Relaxed structures: Ni5ZnAl2

In Ni5ZnAl2, every Ni atom was replaced by Pd or Pt. Each began in the structure of Ni5ZnAl2, and the atoms and the lattice relaxed within its symmetry.

Ni5ZnAl2 (Cmmm), relaxed in PBEsol (VASP):
{"group": "Cmmm", "cell": {"a": 6.692, "b": 7.327, "c": 3.661}, "sites": [["Al", "4j", 0, 0.2288, 0.5], ["Ni", "2a", 0, 0, 0], ["Ni", "4e", 0.25, 0.25, 0], ["Ni", "4h", 0.2362, 0.5, 0.5], ["Zn", "2b", 0, 0.5, 0]]}

Pd5ZnAl2 (Cmmm), relaxed in PBEsol (VASP):
{"group": "Cmmm", "cell": {"a": 7.159, "b": 7.976, "c": 3.939}, "sites": [["Al", "4j", 0, 0.2213, 0.5], ["Pd", "2a", 0, 0, 0], ["Pd", "4e", 0.25, 0.25, 0], ["Pd", "4h", 0.2207, 0.5, 0.5], ["Zn", "2b", 0, 0.5, 0]]}

Pt5ZnAl2 (Cmmm), relaxed in PBEsol (VASP):
{"group": "Cmmm", "cell": {"a": 7.344, "b": 7.946, "c": 3.926}, "sites": [["Al", "4j", 0, 0.2261, 0.5], ["Pt", "2a", 0, 0, 0], ["Pt", "4e", 0.25, 0.25, 0], ["Pt", "4h", 0.2223, 0.5, 0.5], ["Zn", "2b", 0, 0.5, 0]]}

Pt5ZnAl2 (Cmmm), held on the lattice of Ni5ZnAl2, relaxed in r2SCAN (VASP):
{"group": "Cmmm", "cell": {"a": 6.671, "b": 7.352, "c": 3.677}, "sites": [["Al", "4j", 0, 0.2294, 0.5], ["Pt", "2a", 0, 0, 0], ["Pt", "4e", 0.25, 0.25, 0], ["Pt", "4h", 0.2211, 0.5, 0.5], ["Zn", "2b", 0, 0.5, 0]]}

Pt5ZnAl2 (Cmmm), held on the lattice of Ni5ZnAl2, relaxed in PBEsol (VASP):
{"group": "Cmmm", "cell": {"a": 6.691, "b": 7.327, "c": 3.661}, "sites": [["Al", "4j", 0, 0.2306, 0.5], ["Pt", "2a", 0, 0, 0], ["Pt", "4e", 0.25, 0.25, 0], ["Pt", "4h", 0.2225, 0.5, 0.5], ["Zn", "2b", 0, 0.5, 0]]}
